Relaxed point defects in NaBiSiO5 (C2/c)

Each is one defect in a periodic cell, named by the atoms that it adds and removes. Nearby atoms may have rearranged, and its site needn't be the most stable one. Unless it was free, the lattice is the bulk crystal's, which may come from another functional.

O in place of one Si atom (Bi10Na10O51Si9, charge -5, atomic moments summing to 0.9 μB), loosely relaxed in r2SCAN:
80
Lattice="6.583 4.4402 -6.7243 7.1253 4.4402 6.6827 10.2813 -4.4402 -0.0312" pbc="T T T"
O 13.751 1.963 -5.911
O 9.215 3.594 -5.141
Si 12.67 2.846 -5.041
Na 9.082 1.389 -4.781
O 11.511 1.877 -4.42
Na 15.724 1.499 -4.226
O 6.468 3.8 -4.009
O 13.413 3.746 -3.918
Bi 11.993 -0.006 -3.458
O 13.949 0.31 -3.491
Bi 8.436 4.511 -3.466
O 7.039 0.648 -3.019
O 10.412 5.094 -2.866
O 8.802 2.571 -2.574
O 12.266 -1.926 -2.535
Na 14.776 -1.373 -2.279
O 15.781 2.926 -2.341
O 17.886 0.897 -1.888
Si 7.679 1.603 -1.856
O 14.582 5.627 -1.903
Si 11.154 -2.812 -1.757
O 4.246 0.91 -1.786
O 11.23 0.907 -1.734
Si 10.989 6.073 -1.672
Na 10.755 3.095 -1.364
O 10.009 -1.868 -1.078
O 6.531 2.427 -1.111
O 20.13 2.617 -1.057
Na 17.698 3.04 -1.133
O 14.022 1.062 -1.017
O 8.426 0.556 -0.85
O 18.625 5.105 -0.782
O 1.577 0.695 -0.578
O 11.613 5.098 -0.565
O 14.639 0.007 -0.406
Bi 13.855 4.348 -0.248
Bi 10.323 -0.022 -0.116
Bi 3.526 0.061 -0.056
O 13.41 1.865 -0.145
Bi 6.793 4.36 -0.061
Bi 20.548 4.492 -0.073
O 8.875 3.773 0.377
O 22.509 3.806 0.416
O 12.235 -0.612 0.517
O 5.416 -0.476 0.676
O 15.855 3.899 0.677
O 10.661 1.893 0.783
O 14.018 6.324 0.821
O 3.821 1.885 0.964
O 17.527 1.854 1.045
O 19.399 3.551 1.322
Na 9.625 5.807 1.275
Si 9.515 2.816 1.521
Si 12.935 -1.601 1.59
O 9.488 -0.835 1.562
O 12.911 3.583 1.616
Si 12.921 7.254 1.556
Si 16.467 2.846 1.735
O 6.137 3.471 1.812
Na 12.688 1.381 1.985
O 8.378 1.814 2.112
O 11.78 -2.549 2.229
Na 5.908 1.336 2.193
O 11.76 6.371 2.317
O 15.285 1.944 2.478
O 10.172 3.829 2.625
O 13.614 -0.617 2.701
O 17.097 3.811 2.924
Bi 12.15 4.459 3.216
Bi 15.585 -0.013 3.314
Bi 8.836 0.123 3.323
O 10.806 0.979 3.638
O 17.53 0.534 3.989
O 5.553 2.575 4.367
O 12.615 2.725 4.362
Na 14.972 3.074 4.646
Si 11.427 1.751 4.917
O 14.757 0.892 4.955
Na 7.612 3.171 5.524
O 10.296 2.656 5.691

O in place of one Bi atom (Bi9Na10O51Si10, charge +1, atomic moments summing to 1.7 μB), loosely relaxed in r2SCAN:
80
Lattice="6.583 4.4402 -6.7243 7.1253 4.4402 6.6827 10.2813 -4.4402 -0.0312" pbc="T T T"
O 13.778 1.975 -5.802
Si 12.614 2.845 -5.027
O 8.875 3.449 -5.044
Na 16.043 1.352 -4.847
Na 9.033 1.301 -4.645
O 11.49 1.881 -4.333
O 6.677 3.766 -4.057
O 8.18 4.025 -4.058
O 13.357 3.839 -3.961
Bi 11.858 0.036 -3.376
O 6.973 0.601 -2.825
O 13.824 0.656 -2.81
O 12.184 -1.891 -2.505
O 15.68 2.597 -2.496
O 8.951 2.263 -2.401
Na 18.141 3.117 -2.106
O 9.66 5.014 -2.109
Na 14.635 -1.343 -1.877
O 8.294 5.324 -1.872
Si 11.043 -2.809 -1.752
O 10.981 0.92 -1.73
Si 7.666 1.521 -1.665
Si 14.581 1.639 -1.747
O 14.461 5.311 -1.741
O 4.254 0.912 -1.636
Si 10.903 6.098 -1.556
Na 10.753 3.095 -1.262
O 6.639 2.619 -1.055
O 9.915 -1.862 -1.036
O 13.459 2.484 -0.896
O 15.424 0.611 -0.801
O 20.209 2.675 -0.816
O 11.766 5.044 -0.68
O 18.622 5.077 -0.662
O 1.432 0.661 -0.583
O 8.275 0.503 -0.545
Bi 13.73 4.407 -0.06
Bi 7.1 4.503 -0.121
Bi 3.358 0.034 -0.006
Bi 10.268 -0.041 -0.044
Bi 20.56 4.562 -0.034
O 12.282 -0.603 0.368
O 8.985 3.835 0.576
O 15.665 3.861 0.584
O 22.511 3.878 0.558
O 5.26 -0.564 0.689
O 14.026 6.312 0.792
O 10.65 1.83 0.914
O 17.559 1.923 0.874
O 3.691 1.809 1.115
Na 13.022 1.432 1.4
O 6.138 3.624 1.533
Si 12.877 -1.53 1.571
Si 16.387 2.806 1.606
O 12.85 3.615 1.614
Si 12.925 7.219 1.554
O 9.628 -0.891 1.706
Na 6.069 1.42 1.668
Si 9.561 2.786 1.691
O 19.842 3.645 1.66
Na 9.429 5.874 1.897
O 11.61 -2.293 2.317
O 8.364 1.875 2.349
O 15.244 1.859 2.315
O 11.848 6.375 2.444
O 13.565 -0.5 2.631
O 10.203 3.772 2.831
O 17.053 3.756 2.765
Bi 15.553 -0.047 3.209
Bi 8.718 0.032 3.318
Bi 12.136 4.443 3.354
O 17.496 0.56 3.88
O 10.632 0.717 3.896
O 5.289 2.379 4.065
O 12.489 2.62 4.341
Na 14.905 2.991 4.684
O 14.824 0.807 4.942
Si 11.329 1.674 5.025
Na 7.876 3.056 5.117
O 10.176 2.585 5.77

O in place of one Bi atom (Bi9Na10O51Si10, charge +3, atomic moments summing to 1.7 μB), loosely relaxed in r2SCAN:
80
Lattice="6.583 4.4402 -6.7243 7.1253 4.4402 6.6827 10.2813 -4.4402 -0.0312" pbc="T T T"
O 13.677 1.913 -5.865
Si 12.565 2.789 -5.036
Na 9.112 1.382 -4.734
Na 15.664 1.421 -4.728
O 8.015 4.639 -4.612
O 18.121 1.637 -4.464
O 11.436 1.867 -4.279
O 6.805 4.049 -4.189
O 13.341 3.747 -3.962
Bi 11.847 -0.034 -3.373
O 13.808 0.715 -2.893
O 10.779 5.266 -2.885
O 7.024 0.59 -2.726
O 8.663 2.585 -2.477
O 15.676 2.576 -2.477
O 12.216 -1.869 -2.415
O 8.785 4.108 -2.265
Na 14.614 -1.334 -2.063
Na 11.331 3.101 -1.973
O 7.726 4.767 -1.934
Si 11.021 -2.79 -1.763
O 4.292 0.94 -1.775
Si 14.531 1.65 -1.751
O 14.384 5.324 -1.804
O 11.045 0.887 -1.715
Na 17.937 2.96 -1.71
Si 7.572 1.601 -1.584
Si 11.215 6.16 -1.564
Na 7.542 -1.369 -1.395
O 9.906 -1.861 -0.999
O 20.239 2.531 -0.94
O 6.439 2.561 -0.933
O 13.438 2.557 -0.932
O 15.26 0.557 -0.766
O 1.448 0.541 -0.714
O 18.575 5.039 -0.608
O 8.332 0.684 -0.493
O 11.833 5.18 -0.421
Bi 3.421 0.012 -0.228
Bi 13.821 4.463 -0.051
Bi 20.513 4.459 -0.065
Bi 10.286 -0.02 -0.034
Bi 6.778 4.342 0.134
O 8.777 3.764 0.52
O 15.746 3.859 0.501
O 22.525 3.903 0.486
O 12.19 -0.761 0.568
O 5.207 -0.607 0.682
O 17.516 1.869 0.71
O 14.219 6.393 0.832
O 10.66 1.836 0.925
O 3.639 1.63 1.054
Na 12.997 1.361 1.291
Na 9.658 5.808 1.367
Si 13.056 7.32 1.469
Si 9.539 2.8 1.629
Si 16.389 2.775 1.552
Si 12.834 -1.772 1.655
O 9.524 -0.89 1.663
O 5.899 3.459 1.719
O 13.09 3.577 1.652
O 19.847 3.557 1.651
Na 5.831 1.289 1.992
O 15.225 1.767 2.139
O 8.399 1.935 2.442
O 12.087 6.506 2.49
O 10.264 3.893 2.632
O 17.072 3.705 2.702
O 13.512 -0.846 2.804
Bi 8.719 0.022 3.305
Bi 15.455 0.036 3.315
Bi 12.222 4.459 3.254
O 17.418 0.696 3.804
O 10.634 0.644 3.93
O 5.699 2.677 4.375
O 12.415 2.67 4.387
Na 8.037 3.08 4.617
O 14.618 0.902 4.94
Si 11.33 1.622 5.026
O 10.13 2.515 5.79

O in place of one Bi atom (Bi9Na10O51Si10, charge -1, atomic moments summing to 1.7 μB), loosely relaxed in r2SCAN:
80
Lattice="6.583 4.4402 -6.7243 7.1253 4.4402 6.6827 10.2813 -4.4402 -0.0312" pbc="T T T"
O 13.74 1.904 -5.806
Si 12.606 2.823 -5.056
O 8.99 3.734 -5.009
Na 16.321 1.199 -4.739
Na 8.932 1.545 -4.592
O 11.481 1.905 -4.29
O 13.301 3.835 -3.974
O 6.315 3.552 -3.738
Bi 11.832 0.018 -3.379
Bi 15.263 4.418 -3.412
O 13.797 0.641 -2.843
O 8.68 4.981 -2.793
O 6.899 0.536 -2.708
O 10.195 5.144 -2.722
O 12.203 -1.873 -2.49
O 15.657 2.544 -2.507
O 8.835 2.356 -2.411
Na 18.233 3.176 -2.243
Na 14.744 -1.405 -2.05
Na 10.95 3.076 -1.997
O 18.26 1.027 -1.791
Si 14.533 1.616 -1.755
Si 11.053 -2.783 -1.74
O 11.097 0.885 -1.677
Si 7.67 1.571 -1.684
O 14.478 5.29 -1.732
O 4.168 0.833 -1.621
Si 11.068 6.132 -1.647
Na 7.504 -1.416 -1.45
O 9.92 -1.825 -1.05
O 13.429 2.52 -0.954
O 20.234 2.604 -0.953
O 6.561 2.517 -0.894
O 15.309 0.566 -0.767
O 11.761 4.988 -0.74
O 18.632 5.009 -0.71
O 1.422 0.641 -0.633
O 8.276 0.562 -0.508
Bi 6.945 4.425 -0.055
Bi 10.26 -0.014 -0.026
Bi 13.699 4.419 -0.036
Bi 20.571 4.464 -0.024
Bi 3.322 -0.027 0.077
O 12.256 -0.565 0.492
O 15.643 3.849 0.537
O 5.327 -0.644 0.571
O 22.471 3.791 0.598
O 8.872 3.853 0.608
O 17.493 1.886 0.84
O 10.62 1.834 0.95
O 3.781 1.895 0.946
O 13.965 6.269 0.925
Na 6.156 1.391 1.357
Si 12.966 -1.563 1.585
Na 12.901 1.407 1.617
Si 16.354 2.825 1.583
O 6.108 3.593 1.635
O 12.855 3.572 1.633
O 19.749 3.585 1.632
O 9.496 -0.943 1.65
Si 9.498 2.775 1.675
Si 12.825 7.165 1.715
Na 9.318 5.811 1.974
O 8.324 1.84 2.346
O 15.216 1.867 2.287
O 11.639 6.172 2.317
O 11.732 -2.3 2.358
O 13.628 -0.557 2.713
O 17.036 3.801 2.705
O 10.138 3.72 2.84
Bi 15.578 0.029 3.266
Bi 12.09 4.387 3.364
O 17.522 0.664 3.807
O 10.616 0.656 3.853
O 12.474 2.514 4.257
O 5.583 2.567 4.253
Na 7.979 3.062 4.907
O 14.835 0.844 5.005
Si 11.307 1.614 4.998
O 10.194 2.556 5.705

O in place of one Bi atom (Bi9Na10O51Si10, charge -3, atomic moments summing to 1.7 μB), loosely relaxed in r2SCAN:
80
Lattice="6.583 4.4402 -6.7243 7.1253 4.4402 6.6827 10.2813 -4.4402 -0.0312" pbc="T T T"
O 13.77 1.849 -5.823
Si 12.698 2.84 -5.102
O 11.47 1.981 -4.386
O 8.433 3.543 -4.411
Na 16.698 0.992 -3.991
O 13.351 3.719 -3.881
O 5.96 3.283 -3.551
Bi 11.837 0.09 -3.397
Bi 15.298 4.381 -3.401
O 10.634 5.488 -3.285
O 8.696 3.622 -3.175
O 13.775 0.706 -2.826
O 6.797 0.484 -2.674
O 8.828 2.222 -2.539
O 12.234 -1.75 -2.422
O 15.638 2.535 -2.421
Na 11.104 3.225 -2.229
Na 18.265 2.961 -2.105
Si 11.204 6.228 -1.964
Na 14.639 -1.421 -1.764
O 17.859 0.82 -1.822
Si 11.08 -2.7 -1.72
O 4.059 0.787 -1.708
O 11.109 0.97 -1.68
Si 7.521 1.547 -1.683
Si 14.463 1.652 -1.689
O 14.499 5.327 -1.749
Na 7.35 -1.375 -1.304
O 20.34 2.642 -1.187
O 9.906 -1.727 -1.121
O 13.337 2.604 -0.974
O 11.77 5.047 -0.972
O 6.565 2.545 -0.866
O 18.677 4.928 -0.69
O 8.32 0.602 -0.604
O 1.383 0.702 -0.626
O 15.096 0.66 -0.567
Bi 17.174 0.106 -0.146
Bi 20.633 4.408 -0.058
Bi 13.611 4.5 -0.067
Bi 10.267 0.014 -0.023
Bi 3.389 0.072 0.176
O 5.561 -0.55 0.541
O 12.226 -0.549 0.531
O 15.576 3.887 0.5
O 22.478 3.739 0.621
O 8.809 3.85 0.622
O 3.913 2.187 0.692
O 10.59 1.847 0.947
O 17.457 1.979 0.903
O 13.917 6.268 1.001
Na 13.161 1.429 1.235
Na 16.329 5.923 1.374
Si 13.12 -1.466 1.565
Si 9.414 2.754 1.644
Si 16.343 2.938 1.585
O 12.812 3.542 1.601
O 19.781 3.586 1.646
O 6.203 3.719 1.642
O 9.542 -0.988 1.66
Na 5.981 1.481 1.684
Si 12.655 7.066 1.77
Na 9.172 5.79 2.045
O 11.488 5.931 2.051
O 8.278 1.749 2.286
O 12.134 -2.429 2.445
O 15.224 2.038 2.373
O 13.752 -0.363 2.602
O 17.029 4.01 2.617
O 10.028 3.586 2.91
Bi 15.658 0.189 3.273
Bi 11.988 4.318 3.349
O 17.611 0.844 3.718
O 10.639 0.545 3.913
O 12.414 2.483 4.295
O 5.833 2.82 4.317
Na 8.185 3.139 4.756
O 14.892 0.932 5.034
Si 11.299 1.538 5.052
O 10.227 2.4 5.888

O in place of one Bi atom (Bi9Na10O51Si10, charge -5), loosely relaxed in r2SCAN:
80
Lattice="6.583 4.4402 -6.7243 7.1253 4.4402 6.6827 10.2813 -4.4402 -0.0312" pbc="T T T"
O 13.782 1.867 -5.849
Si 12.667 2.797 -5.105
O 9.184 3.56 -5.027
Na 8.746 1.477 -4.458
Na 16.149 1.155 -4.431
O 11.498 1.927 -4.352
O 18.344 2.119 -4.182
O 13.378 3.756 -3.994
Bi 11.846 0.065 -3.389
O 5.994 3.464 -3.431
Bi 15.303 4.356 -3.385
O 8.371 5.22 -3.399
O 11.048 5.623 -3.264
O 13.77 0.813 -2.937
Na 10.32 3.546 -2.906
O 6.874 0.385 -2.684
O 12.306 -1.766 -2.361
O 15.66 2.497 -2.352
O 8.639 2.316 -2.329
O 8.368 5.433 -2.079
Si 11.358 6.271 -1.87
Na 14.622 -1.489 -1.777
O 14.476 5.313 -1.756
Si 11.151 -2.762 -1.747
O 4.091 0.727 -1.658
Si 14.429 1.616 -1.675
O 11.142 0.917 -1.646
Si 7.568 1.449 -1.594
Na 17.911 3.002 -1.455
Na 7.361 -1.452 -1.325
O 20.34 2.616 -1.163
O 9.972 -1.875 -1.044
O 13.39 2.616 -0.918
O 1.457 0.566 -0.701
O 6.43 2.198 -0.709
O 11.782 5.171 -0.718
O 14.976 0.529 -0.632
O 18.675 5.031 -0.611
O 8.267 0.404 -0.479
Bi 6.916 4.322 -0.29
Bi 20.669 4.391 -0.071
Bi 10.259 -0.054 -0.028
Bi 13.631 4.527 -0.023
Bi 3.351 -0.121 0.084
O 5.421 -0.653 0.514
O 12.188 -0.658 0.595
O 8.9 3.781 0.63
O 15.598 4.016 0.605
O 17.437 2.074 0.681
O 3.687 1.882 0.838
O 22.5 3.851 0.807
O 10.64 1.724 1.039
Na 13.184 1.358 1.195
O 13.874 6.266 1.162
Si 16.379 2.918 1.546
Na 5.954 1.428 1.613
O 12.795 3.511 1.589
O 19.762 3.58 1.634
Si 13.005 -1.594 1.668
O 9.507 -1.013 1.68
Si 9.501 2.721 1.657
O 6.208 3.66 1.652
Na 9.175 5.76 1.879
Si 12.695 7.152 1.933
O 15.256 1.969 2.279
O 11.5 6.047 2.299
O 8.343 1.777 2.369
O 13.736 -0.499 2.617
O 17.037 3.872 2.722
O 10.11 3.597 2.904
Bi 15.695 0.119 3.237
Bi 12.063 4.293 3.344
O 17.677 0.857 3.658
O 10.667 0.45 3.978
O 12.465 2.427 4.242
O 5.932 2.993 4.641
Na 8.228 3.104 4.565
O 14.855 0.919 4.953
Si 11.34 1.523 5.015
O 10.211 2.481 5.662

O in place of one Bi atom (Bi9Na10O51Si10, charge +2, atomic moments summing to 0.9 μB), loosely relaxed in r2SCAN:
80
Lattice="6.583 4.4402 -6.7243 7.1253 4.4402 6.6827 10.2813 -4.4402 -0.0312" pbc="T T T"
O 13.675 1.91 -5.874
Si 12.567 2.783 -5.039
Na 9.085 1.411 -4.684
Na 15.681 1.407 -4.716
O 8.039 4.625 -4.609
O 18.104 1.637 -4.524
O 11.444 1.848 -4.293
O 6.83 4.022 -4.161
O 13.344 3.743 -3.97
Bi 11.86 -0.043 -3.391
O 13.822 0.709 -2.904
O 10.712 5.182 -2.815
O 7.01 0.515 -2.697
O 8.804 2.414 -2.511
O 15.673 2.577 -2.47
O 12.221 -1.869 -2.417
O 8.84 4.317 -2.329
Na 14.626 -1.34 -2.088
Na 11.128 3.074 -1.999
O 7.873 4.985 -1.907
Si 11.021 -2.79 -1.778
O 4.277 0.939 -1.761
Si 14.524 1.648 -1.754
O 14.385 5.318 -1.818
O 11.125 0.854 -1.693
Si 7.677 1.594 -1.664
Na 17.916 2.988 -1.665
Si 11.196 6.138 -1.626
Na 7.485 -1.363 -1.327
O 6.526 2.61 -1.07
O 9.903 -1.868 -1.011
O 20.23 2.533 -0.953
O 13.431 2.553 -0.936
O 15.259 0.544 -0.776
O 1.435 0.534 -0.73
O 18.585 5.046 -0.599
O 8.32 0.659 -0.484
O 11.841 5.243 -0.394
Bi 3.402 0.009 -0.213
Bi 20.538 4.439 -0.075
Bi 13.79 4.475 -0.06
Bi 10.275 -0.026 -0.044
Bi 6.779 4.305 0.121
O 8.785 3.774 0.52
O 15.718 3.851 0.505
O 22.53 3.946 0.537
O 12.184 -0.741 0.575
O 5.193 -0.604 0.699
O 17.496 1.849 0.698
O 14.218 6.402 0.821
O 10.657 1.837 0.919
O 3.637 1.648 1.026
Na 13.001 1.362 1.279
Na 9.716 5.806 1.293
Si 16.375 2.764 1.543
Si 13.071 7.335 1.484
Si 12.824 -1.773 1.647
Si 9.548 2.809 1.629
O 19.843 3.547 1.637
O 13.064 3.578 1.649
O 9.538 -0.896 1.666
O 5.907 3.423 1.715
O 15.22 1.747 2.134
Na 5.646 1.255 2.199
O 8.427 1.949 2.464
O 12.105 6.502 2.497
O 10.275 3.913 2.616
O 17.073 3.693 2.685
O 13.515 -0.854 2.793
Bi 8.713 0.017 3.289
Bi 15.464 0.015 3.324
Bi 12.218 4.462 3.277
O 17.425 0.715 3.772
O 10.63 0.623 3.951
O 12.394 2.66 4.388
O 5.705 2.749 4.457
Na 7.996 3.078 4.659
O 14.602 0.924 4.925
Si 11.32 1.616 5.039
O 10.117 2.509 5.803

O in place of one Bi atom (Bi9Na10O51Si10, charge +4, atomic moments summing to 0.9 μB), loosely relaxed in r2SCAN:
80
Lattice="6.583 4.4402 -6.7243 7.1253 4.4402 6.6827 10.2813 -4.4402 -0.0312" pbc="T T T"
O 13.664 1.934 -5.908
Si 12.563 2.79 -5.052
Na 9.217 1.36 -4.931
O 7.84 4.765 -4.763
Na 15.505 1.429 -4.673
O 18.072 1.668 -4.428
O 11.441 1.855 -4.303
O 6.737 4.137 -4.247
O 13.349 3.719 -3.959
Bi 11.844 -0.044 -3.384
O 13.802 0.729 -2.877
O 7.049 0.63 -2.753
O 10.807 5.174 -2.743
O 15.676 2.581 -2.471
O 8.778 4.066 -2.522
O 12.213 -1.888 -2.434
O 8.822 2.583 -2.348
Na 14.602 -1.313 -2.092
Na 11.439 3.035 -2.062
O 7.932 4.789 -1.901
Si 11.02 -2.799 -1.765
O 4.333 0.975 -1.774
O 14.36 5.305 -1.814
O 11.018 0.87 -1.734
Si 14.541 1.651 -1.737
Si 7.592 1.604 -1.585
Na 17.865 2.991 -1.599
Si 11.214 6.168 -1.489
Na 7.549 -1.364 -1.412
O 9.907 -1.869 -1.001
O 6.469 2.626 -1.022
O 13.445 2.546 -0.907
O 20.211 2.533 -0.92
O 15.298 0.544 -0.787
O 1.46 0.546 -0.699
O 18.546 5.055 -0.591
O 8.316 0.687 -0.48
Bi 3.446 0.02 -0.26
O 11.884 5.309 -0.277
Bi 20.482 4.467 -0.066
Bi 10.274 -0.023 -0.042
Bi 13.844 4.451 -0.04
Bi 6.77 4.304 0.164
O 12.202 -0.77 0.526
O 8.771 3.763 0.528
O 15.775 3.822 0.459
O 22.518 3.906 0.46
O 5.199 -0.574 0.708
O 17.527 1.834 0.699
O 14.239 6.405 0.838
O 10.661 1.829 0.922
O 3.595 1.572 1.115
Na 12.978 1.362 1.336
Na 9.618 5.819 1.424
Si 12.99 7.253 1.398
Si 16.394 2.749 1.539
Si 12.865 -1.727 1.628
Si 9.552 2.799 1.635
O 9.548 -0.913 1.664
O 5.85 3.417 1.728
O 13.141 3.571 1.68
O 19.873 3.569 1.659
Na 5.761 1.261 2.134
O 15.235 1.732 2.115
O 8.412 1.943 2.456
O 12.076 6.502 2.491
O 10.285 3.899 2.624
O 17.076 3.686 2.678
O 13.497 -0.843 2.812
Bi 8.727 0.02 3.293
Bi 15.457 0.029 3.338
Bi 12.235 4.467 3.258
O 17.42 0.671 3.81
O 10.634 0.651 3.926
O 5.67 2.66 4.386
O 12.405 2.693 4.412
Na 8.016 3.065 4.655
O 14.575 0.905 4.925
Si 11.318 1.633 5.024
O 10.121 2.518 5.812

O in place of one Bi atom (Bi9Na10O51Si10, charge -2, atomic moments summing to 0.9 μB), loosely relaxed in r2SCAN:
80
Lattice="6.583 4.4402 -6.7243 7.1253 4.4402 6.6827 10.2813 -4.4402 -0.0312" pbc="T T T"
O 13.711 1.945 -5.882
Si 12.648 2.847 -5.054
O 8.499 3.674 -4.766
O 11.463 1.964 -4.339
O 18.7 2.047 -4.13
Na 16.736 0.956 -3.953
O 13.341 3.769 -3.9
O 5.995 3.25 -3.549
O 8.673 3.722 -3.466
Bi 11.848 0.073 -3.373
Bi 15.304 4.382 -3.394
O 10.569 5.539 -3.25
O 13.795 0.712 -2.853
O 6.812 0.502 -2.767
O 8.792 2.3 -2.824
O 12.261 -1.782 -2.395
O 15.662 2.534 -2.412
Na 10.942 3.215 -2.19
Na 18.188 2.954 -1.97
Si 11.17 6.24 -1.911
Na 14.677 -1.406 -1.823
O 17.955 0.765 -1.806
Si 7.548 1.62 -1.837
Si 11.121 -2.73 -1.688
O 4.086 0.792 -1.696
O 11.133 0.961 -1.664
Si 14.483 1.637 -1.697
O 14.516 5.311 -1.732
Na 7.483 -1.357 -1.465
O 9.942 -1.785 -1.068
O 20.325 2.659 -1.123
O 13.355 2.587 -0.983
O 11.754 5.026 -0.974
O 6.599 2.546 -0.928
O 8.402 0.668 -0.79
O 1.427 0.642 -0.574
O 15.121 0.628 -0.596
O 18.653 4.973 -0.627
Bi 17.199 0.082 -0.14
Bi 13.597 4.479 -0.065
Bi 10.274 0.007 -0.024
Bi 20.632 4.45 -0.035
Bi 3.387 0.048 0.122
O 12.216 -0.623 0.548
O 15.567 3.887 0.542
O 5.396 -0.509 0.648
O 8.832 3.839 0.637
O 22.475 3.796 0.661
O 3.845 2.041 0.779
O 17.458 1.97 0.894
O 10.607 1.823 0.973
O 13.884 6.266 0.968
Na 13.191 1.39 1.181
Na 16.257 5.891 1.513
Si 13.071 -1.512 1.635
Si 16.354 2.924 1.597
O 12.795 3.501 1.587
O 6.193 3.694 1.634
O 9.521 -0.973 1.656
Si 9.436 2.745 1.659
O 19.783 3.601 1.658
Na 5.979 1.477 1.777
Si 12.651 7.076 1.768
Na 9.181 5.791 2.002
O 11.47 5.946 2.064
O 8.287 1.75 2.295
O 15.246 2.023 2.405
O 13.789 -0.373 2.556
O 17.045 3.967 2.661
O 10.043 3.577 2.936
Bi 15.671 0.168 3.283
Bi 12 4.323 3.312
O 17.645 0.775 3.788
O 10.621 0.605 3.974
O 5.817 2.802 4.337
O 12.413 2.547 4.383
Na 8.146 3.1 4.738
O 14.863 0.922 5.019
Si 11.306 1.576 5.101
O 10.209 2.461 5.956

O in place of one Bi atom (Bi9Na10O51Si10, charge -4, atomic moments summing to 0.9 μB), loosely relaxed in r2SCAN:
80
Lattice="6.583 4.4402 -6.7243 7.1253 4.4402 6.6827 10.2813 -4.4402 -0.0312" pbc="T T T"
O 13.738 1.817 -5.859
Si 12.701 2.826 -5.113
O 8.436 3.564 -4.462
O 11.465 1.963 -4.415
Na 16.69 0.999 -3.999
O 13.37 3.648 -3.863
O 5.948 3.286 -3.522
Bi 11.836 0.087 -3.404
Bi 15.292 4.381 -3.406
O 8.666 3.683 -3.227
O 10.872 5.366 -3.25
O 13.771 0.697 -2.808
O 6.811 0.494 -2.663
O 8.827 2.286 -2.548
O 12.22 -1.765 -2.446
O 15.635 2.536 -2.426
Na 18.382 2.936 -2.33
Na 11.149 3.261 -2.261
Si 11.291 6.172 -1.96
O 17.876 0.845 -1.809
Si 11.06 -2.711 -1.739
Na 14.609 -1.411 -1.711
O 4.079 0.79 -1.683
O 11.07 0.999 -1.727
Si 7.537 1.578 -1.694
Si 14.465 1.657 -1.685
O 14.49 5.309 -1.737
Na 7.385 -1.367 -1.269
O 20.376 2.601 -1.236
O 9.917 -1.726 -1.109
O 6.574 2.559 -0.862
O 13.349 2.602 -0.949
O 11.789 5.072 -0.828
O 1.392 0.669 -0.684
O 18.671 4.867 -0.728
O 8.36 0.639 -0.634
O 15.113 0.671 -0.568
Bi 17.182 0.116 -0.144
Bi 20.629 4.358 -0.088
Bi 10.301 0.036 -0.03
Bi 13.62 4.497 -0.022
Bi 3.375 0.111 0.214
O 12.289 -0.432 0.42
O 15.587 3.879 0.516
O 5.569 -0.532 0.561
O 22.474 3.731 0.649
O 3.849 2.208 0.675
O 8.801 3.872 0.662
O 17.458 1.968 0.935
O 10.575 1.872 0.962
O 13.93 6.263 1.051
Na 13.199 1.434 1.262
Na 16.34 5.924 1.38
Si 12.991 -1.476 1.534
O 9.418 -0.936 1.59
Si 16.339 2.923 1.608
O 12.836 3.532 1.647
O 19.772 3.575 1.64
O 6.177 3.708 1.629
Si 9.404 2.764 1.671
Na 5.918 1.474 1.776
Si 12.654 7.061 1.8
Na 9.173 5.782 2.075
O 11.488 5.925 2.085
O 11.925 -2.357 2.268
O 8.259 1.775 2.32
O 15.214 2.021 2.378
O 13.689 -0.412 2.62
O 17.019 4.001 2.634
O 10.025 3.591 2.941
Bi 15.615 0.143 3.269
Bi 11.998 4.315 3.374
O 17.569 0.852 3.702
O 10.636 0.563 3.882
O 12.421 2.477 4.322
O 5.885 2.839 4.372
Na 8.223 3.126 4.741
O 14.879 0.927 5.026
Si 11.299 1.516 5.056
O 10.241 2.372 5.911

Na in place of one O atom (Bi10Na11O49Si10, charge +1), loosely relaxed in r2SCAN:
80
Lattice="6.583 4.4402 -6.7243 7.1253 4.4402 6.6827 10.2813 -4.4402 -0.0312" pbc="T T T"
O 13.737 1.854 -5.815
Si 12.626 2.799 -5.058
O 9.062 3.671 -5.002
Na 9.128 1.442 -4.83
O 11.471 1.89 -4.33
O 18.401 1.912 -4.273
Na 15.238 1.24 -4.221
O 13.382 3.752 -3.964
O 6.418 3.919 -3.914
Bi 11.833 0.045 -3.379
Bi 15.303 4.402 -3.377
Bi 8.426 4.471 -3.198
O 6.966 0.55 -2.751
O 13.744 0.683 -2.689
O 10.444 5.02 -2.717
O 12.259 -1.833 -2.493
O 8.772 2.475 -2.407
O 15.606 2.534 -2.329
Si 11.13 -2.796 -1.824
Na 7.627 -1.428 -1.671
O 11.039 0.854 -1.665
Si 7.644 1.548 -1.654
O 14.47 5.317 -1.728
Si 11.118 6.107 -1.695
O 4.223 0.843 -1.625
Si 14.425 1.661 -1.56
Na 14.37 -1.397 -1.434
Na 17.735 3.102 -1.374
Na 10.957 3.07 -1.323
O 20.18 2.562 -1.058
O 10.005 -1.928 -0.989
O 6.516 2.477 -0.918
O 13.324 2.617 -0.844
O 1.522 0.585 -0.734
O 18.617 5.072 -0.593
O 8.328 0.554 -0.538
O 15.142 0.635 -0.52
O 11.796 5.187 -0.527
Bi 20.551 4.421 -0.094
Bi 6.934 4.46 -0.109
Bi 10.281 -0.063 0.016
Bi 3.42 -0.039 0.047
Bi 13.722 4.528 0.02
O 12.236 -0.696 0.537
O 8.926 3.797 0.546
O 5.365 -0.615 0.599
O 22.477 3.848 0.628
O 15.668 3.886 0.553
Na 10.375 -3.363 0.819
O 17.513 1.993 0.789
O 10.663 1.805 0.948
O 3.777 1.859 0.953
O 14.051 6.342 1.042
Na 6.191 1.401 1.46
Na 13.005 1.397 1.528
Si 16.365 2.843 1.611
O 6.197 3.614 1.616
Si 12.957 -1.629 1.683
O 9.509 -1.035 1.692
Si 9.539 2.772 1.663
O 12.879 3.602 1.657
O 19.839 3.613 1.657
Si 12.879 7.251 1.74
Na 9.431 5.824 1.859
O 15.245 1.879 2.321
O 8.391 1.825 2.376
O 11.765 6.313 2.479
O 13.664 -0.575 2.699
O 10.176 3.738 2.824
O 17.04 3.805 2.752
Bi 15.609 0.009 3.246
Bi 12.126 4.42 3.373
O 17.569 0.701 3.722
O 10.643 0.574 3.972
O 12.474 2.54 4.294
O 5.649 2.603 4.274
Na 8.138 3.066 4.604
O 14.892 0.829 5.001
Si 11.336 1.622 5.029
O 10.203 2.546 5.775
